Relaxed structures: P212121 BeO2H2(011) on Pnma Ca2Ge(001)

2 cells of BeO2H2(011) on 2 of Ca2Ge(001), with [11-1] along [1-10]; the film is strained by +4.2% and −4.5% in the plane and +0.6% along its normal. The learned potential PET-MAD placed the film on the substrate, for up to three pairs of terminations. DFT then relaxed up to 6 Å on each side of the interface, with the rest of the substrate held and the rest of the film rigid, and the same atoms of each slab alone.

The interface (32 Be, 40 Ca, 20 Ge, 64 H and 64 O atoms), relaxed in r2SCAN+rVV10:
220
Lattice="4.8228 7.6155 0 -4.8228 7.6155 0 0 0 51.2" pbc="T T F"
Ca -1.206 3.532 6.798
Ca -1.206 11.148 6.798
Ge 1.203 1.95 7.457
Ca -3.626 6.615 7.456
Ca 1.197 6.615 7.456
Ge 1.203 9.566 7.457
Ca -1.208 8.698 8.958
Ca 3.615 8.698 8.958
Ge -1.214 5.694 9.081
Ge -1.214 13.31 9.081
Ca 1.204 3.701 9.848
Ca 1.204 11.317 9.848
Ca -3.615 7.516 11.127
Ca 1.208 7.516 11.127
Ge -1.206 1.931 11.806
Ge -1.206 9.546 11.806
Ca -1.206 4.983 12.047
Ca -1.206 12.598 12.047
Ca 1.206 2.633 13.42
Ca 1.206 10.248 13.42
Ge 1.206 5.685 13.661
Ge 1.206 13.3 13.661
Ca -1.206 7.756 14.338
Ca 3.617 7.756 14.338
Ca -1.206 3.948 15.628
Ca -1.206 11.564 15.628
Ge -3.617 9.493 16.306
Ge 1.206 9.493 16.306
Ca -3.617 6.441 16.547
Ca 1.206 6.441 16.547
Ca -1.206 8.79 17.92
Ca 3.617 8.79 17.92
Ge -1.206 5.738 18.161
Ge 3.617 5.738 18.161
Ca 1.206 3.667 18.838
Ca 1.206 11.283 18.838
Ca -3.617 7.475 20.128
Ca 1.206 7.475 20.128
Ge -1.206 1.931 20.805
Ge -1.206 9.546 20.805
Ca -1.206 4.983 21.046
Ca -1.206 12.598 21.046
Ca 1.206 2.633 22.419
Ca 1.206 10.248 22.419
Ge 1.206 5.685 22.66
Ge 1.206 13.3 22.66
Ca -1.195 7.771 23.251
Ca 3.61 7.688 23.417
Ca -1.168 11.51 24.61
Ca -1.273 3.837 24.664
Ge 1.152 9.485 25.317
Ge -3.549 9.5 25.391
Ca -3.532 6.519 25.532
Ca 1.128 6.468 25.483
Ge 3.625 5.86 26.772
Ca 3.571 8.794 27.034
Ca -1.078 8.522 27.075
Ge -1.238 5.382 27.251
Ca 1.233 3.924 27.585
Ca 1.051 11.661 27.804
H -1.559 12.274 28.408
H 0.924 7.674 28.782
H 3.139 6.734 28.948
O 0.196 8.285 28.968
O -1.93 11.755 29.252
H -0.611 10.955 29.609
H -0.714 7.141 29.684
H 1.907 3.175 29.818
Be -1.722 5.252 29.779
O 2.8 6.732 29.886
O 0.31 10.681 29.898
H -3.651 6.162 29.98
O 3.789 9.05 30.035
O 1.467 12.859 30.051
H -1.28 2.382 30.169
O 1.079 2.787 30.218
Be 0.492 1.388 30.299
Be 0.245 9.131 30.318
Be 2.721 5.256 30.431
O -1.163 6.606 30.385
O -1.167 4.026 30.806
H 0.67 5.891 30.778
Be 2.866 7.974 30.87
H -1.796 9.738 30.931
O -3.577 7.859 31.008
Be 0.549 11.879 30.978
O 1.248 5.202 31.149
O -1.187 9.026 31.147
Be 0.386 3.855 31.278
Be -1.947 7.602 31.345
O 1.455 8.675 31.299
H -1.819 3.991 31.531
O -0.871 12.536 31.469
H -4.205 7.473 31.645
H 3.756 6.515 32.155
H 1.219 8.338 32.185
H 1.423 10.326 32.16
O 3.546 7.46 32.297
O 1.229 11.266 32.325
H -1.086 12.171 32.354
O 0.524 3.269 32.8
H 1.309 2.704 32.933
H 1.013 5.774 32.856
O -1.85 7.066 32.858
H -1.357 9.575 32.885
H -1.062 6.503 32.986
H -0.655 2.179 33.411
H -3.025 5.978 33.432
O 0.511 5.73 33.69
O -1.9 9.537 33.69
Be 3.128 7.852 33.825
Be 0.717 11.66 33.825
O 1.51 8.024 34.055
O 3.704 9.317 34.124
O -0.901 11.832 34.055
O 1.292 13.125 34.124
Be 0.381 4.213 34.182
Be -2.03 8.02 34.182
H 1.284 8.922 34.369
H -1.128 12.729 34.369
H -1.756 4.792 34.618
H -4.167 8.6 34.618
Be 0.619 6.909 34.775
Be -1.792 10.717 34.775
O -1.077 4.149 34.904
O 3.802 6.776 34.887
O -3.489 7.957 34.904
O 1.39 10.584 34.887
O 1.57 3.715 35.212
O -0.842 7.523 35.212
Be 3.017 10.347 35.162
Be 0.606 14.154 35.162
H 3.209 6.754 35.659
H 0.798 10.561 35.659
H 1.612 5.4 35.96
H -0.8 9.207 35.96
H 1.377 3.43 36.133
O 1.318 6.308 36.146
H -1.034 7.237 36.133
O -1.093 10.116 36.146
H -1.195 4.624 36.673
H -3.607 8.432 36.673
O 3.212 9.759 36.661
O 0.8 13.567 36.661
H -0.813 1.586 36.783
H -3.224 5.394 36.783
H 1.971 8.626 37.22
H -0.441 12.434 37.22
O -1.665 4.584 37.529
O -4.077 8.392 37.529
Be 0.951 6.707 37.663
Be -1.46 10.514 37.663
O 1.745 3.071 37.894
O -0.666 6.879 37.894
Be -1.796 3.067 38.021
Be -4.207 6.875 38.021
O 1.527 8.172 37.962
O -0.885 11.979 37.962
H 1.518 3.968 38.208
H -0.893 7.776 38.208
H 3.302 7.454 38.456
H 0.89 11.261 38.456
Be 0.854 1.956 38.614
Be -1.557 5.763 38.614
O 1.625 5.63 38.725
O 3.98 6.811 38.743
O -0.786 9.438 38.725
O 1.569 10.619 38.743
Be 3.252 5.393 39.001
Be 0.84 9.201 39.001
O -0.607 2.57 39.051
O -3.018 6.377 39.051
H 1.032 5.608 39.497
H -1.379 9.416 39.497
H -0.846 2.241 39.937
H -0.666 4.269 39.906
H -3.257 6.049 39.937
H -3.077 8.077 39.906
O -0.905 5.205 40.007
O -3.317 9.012 40.007
H 1.847 8 40.532
O 1.065 8.571 40.495
H -0.564 11.807 40.532
O -1.346 12.379 40.495
H 4.098 7.273 40.66
H 1.686 11.081 40.66
H 2.253 3.727 41.127
H -0.159 7.535 41.127
Be 1.027 1.908 41.472
Be -1.385 5.715 41.472
O 3.717 7.15 41.54
O 1.306 10.958 41.54
O 1.459 3.444 41.618
O -0.953 7.252 41.618
O -0.594 1.988 41.696
O -3.006 5.796 41.696
Be 3.403 5.639 41.895
Be 0.991 9.447 41.895
H -0.84 2.872 42.018
H -3.251 6.68 42.018
Be 0.836 4.63 42.377
Be -1.576 8.438 42.377
O -0.672 4.733 42.569
O 1.897 5.724 42.574
Be 3.614 8.397 42.574
O -3.083 8.541 42.569
O -0.515 9.532 42.574
Be 1.203 12.205 42.574
H 1.643 6.638 42.769
H -0.768 10.445 42.769
O 1.994 8.63 42.891
O -0.417 12.438 42.891
H -1.396 4.584 43.292
H -3.807 8.392 43.292
H 1.856 8.796 43.825
H -0.555 12.604 43.825
O -0.349 0.632 43.903
O -2.76 4.439 43.903
H 4.444 7.426 44.391
H 2.033 11.233 44.391

The strained slab of P212121 BeO2H2(011) alone (32 Be, 64 H and 64 O atoms), relaxed in r2SCAN+rVV10:
160
Lattice="4.8228 7.6155 0 -4.8228 7.6155 0 0 0 30.24" pbc="T T F"
H 2.326 4.622 7.01
H 1.009 7.663 7.75
O 2.693 4.291 7.831
O 0.154 8.098 7.868
H -0.016 10.864 7.917
H 3.434 6.987 7.956
H 1.753 3.353 8.448
H -0.531 7.321 8.361
O 2.788 6.827 8.646
O 0.5 10.611 8.692
H -1.378 2.363 9.002
O 1.165 2.874 9.149
Be 2.612 5.281 9.089
Be 0.228 9.117 9.144
O 3.811 9.093 9.134
H -3.775 6.243 9.157
O -1.225 6.657 9.168
O 1.367 12.947 9.182
Be 0.507 1.535 9.307
Be -1.921 5.351 9.293
H 0.521 5.977 9.617
H -1.796 9.798 9.65
Be 2.84 7.981 9.794
Be 0.431 11.787 9.787
O -1.191 4.109 9.891
O 1.182 5.325 9.926
O -3.586 7.946 9.934
O -1.192 9.108 9.962
O -1.053 12.385 10.147
Be 0.438 3.918 10.16
Be -1.924 7.681 10.156
O 1.401 8.608 10.177
H -1.808 3.721 10.536
H -4.19 7.572 10.602
H 3.675 6.429 11.029
H 1.264 10.245 11.044
H -1.299 12.072 11.035
H 1.145 8.271 11.056
O 3.525 7.382 11.163
O 1.107 11.196 11.169
O 0.568 3.293 11.663
H 0.995 5.801 11.695
O -1.84 7.096 11.681
H -1.402 9.598 11.702
H 1.36 2.735 11.799
H -1.061 6.524 11.82
H -0.64 2.183 12.269
H -3.045 5.987 12.27
O 0.499 5.735 12.531
O -1.913 9.543 12.531
Be 3.115 7.858 12.665
Be 0.704 11.665 12.665
O 1.498 8.03 12.896
O -0.914 11.837 12.896
Be 0.368 4.218 13.023
Be -2.043 8.025 13.023
O 3.691 9.323 12.965
O 1.279 13.13 12.965
H 1.271 8.927 13.21
H -1.14 12.735 13.21
H -1.769 4.797 13.459
H -4.18 8.605 13.459
Be 0.607 6.914 13.616
Be -1.805 10.722 13.616
O -1.09 4.154 13.745
O 3.789 6.781 13.727
O -3.502 7.962 13.745
O 1.377 10.589 13.727
Be 3.004 10.352 14.003
Be 0.593 14.16 14.003
O 1.557 3.72 14.053
O -0.854 7.528 14.053
H 3.196 6.759 14.5
H 0.785 10.567 14.5
H 1.599 5.405 14.801
H -0.813 9.213 14.801
H 1.365 3.435 14.974
O 1.306 6.314 14.987
H -1.047 7.243 14.974
O -1.106 10.121 14.987
H -1.208 4.63 15.514
H -3.619 8.437 15.514
O 3.199 9.764 15.502
O 0.788 13.572 15.502
H -0.826 1.591 15.624
H -3.237 5.399 15.624
H 1.958 8.631 16.061
H -0.454 12.439 16.061
O -1.678 4.589 16.37
O -4.09 8.397 16.37
Be 0.939 6.712 16.504
Be -1.473 10.52 16.504
O 1.732 3.076 16.735
O -0.679 6.884 16.735
O 1.514 8.177 16.803
O -0.897 11.985 16.803
Be -1.808 3.072 16.862
Be -4.22 6.88 16.862
H 1.506 3.973 17.049
H -0.906 7.781 17.049
H 3.289 7.459 17.297
H 0.877 11.267 17.297
Be 0.841 1.961 17.454
Be -1.57 5.768 17.454
O 1.612 5.635 17.566
O 3.967 6.817 17.584
O -0.799 9.443 17.566
O 1.556 10.624 17.584
Be 3.239 5.398 17.842
Be 0.828 9.206 17.842
O -0.62 2.575 17.892
O -3.031 6.383 17.892
H 1.02 5.613 18.338
H -1.392 9.421 18.338
H -0.679 4.274 18.747
H -3.09 8.082 18.747
H -0.859 2.247 18.778
O -0.918 5.21 18.848
H -3.27 6.054 18.778
O -3.33 9.017 18.848
O 1.053 8.576 19.336
O -1.359 12.384 19.336
H 1.835 8.005 19.373
H -0.577 11.812 19.373
H 4.085 7.279 19.501
H 1.674 11.086 19.501
H 2.24 3.732 19.967
H -0.172 7.54 19.967
Be 1.014 1.913 20.313
Be -1.398 5.721 20.313
O 3.704 7.155 20.381
O 1.293 10.963 20.381
O -0.607 1.994 20.536
O 1.446 3.449 20.459
O -3.018 5.801 20.536
O -0.966 7.257 20.459
Be 3.39 5.644 20.736
Be 0.979 9.452 20.736
H -0.852 2.877 20.859
H -3.264 6.685 20.859
Be 0.823 4.635 21.218
Be -1.588 8.443 21.218
O -0.684 4.738 21.41
O 1.884 5.73 21.415
Be 3.601 8.402 21.415
O -3.096 8.546 21.41
O -0.528 9.537 21.415
Be 1.19 12.21 21.415
H 1.631 6.643 21.61
H -0.781 10.45 21.61
O 1.981 8.635 21.732
O -0.43 12.443 21.732
H -1.408 4.589 22.133
H -3.82 8.397 22.133
O -0.362 0.637 22.744
O -2.773 4.444 22.744
H 1.844 8.801 22.666
H -0.568 12.609 22.666
H 4.431 7.431 23.232
H 2.02 11.239 23.232
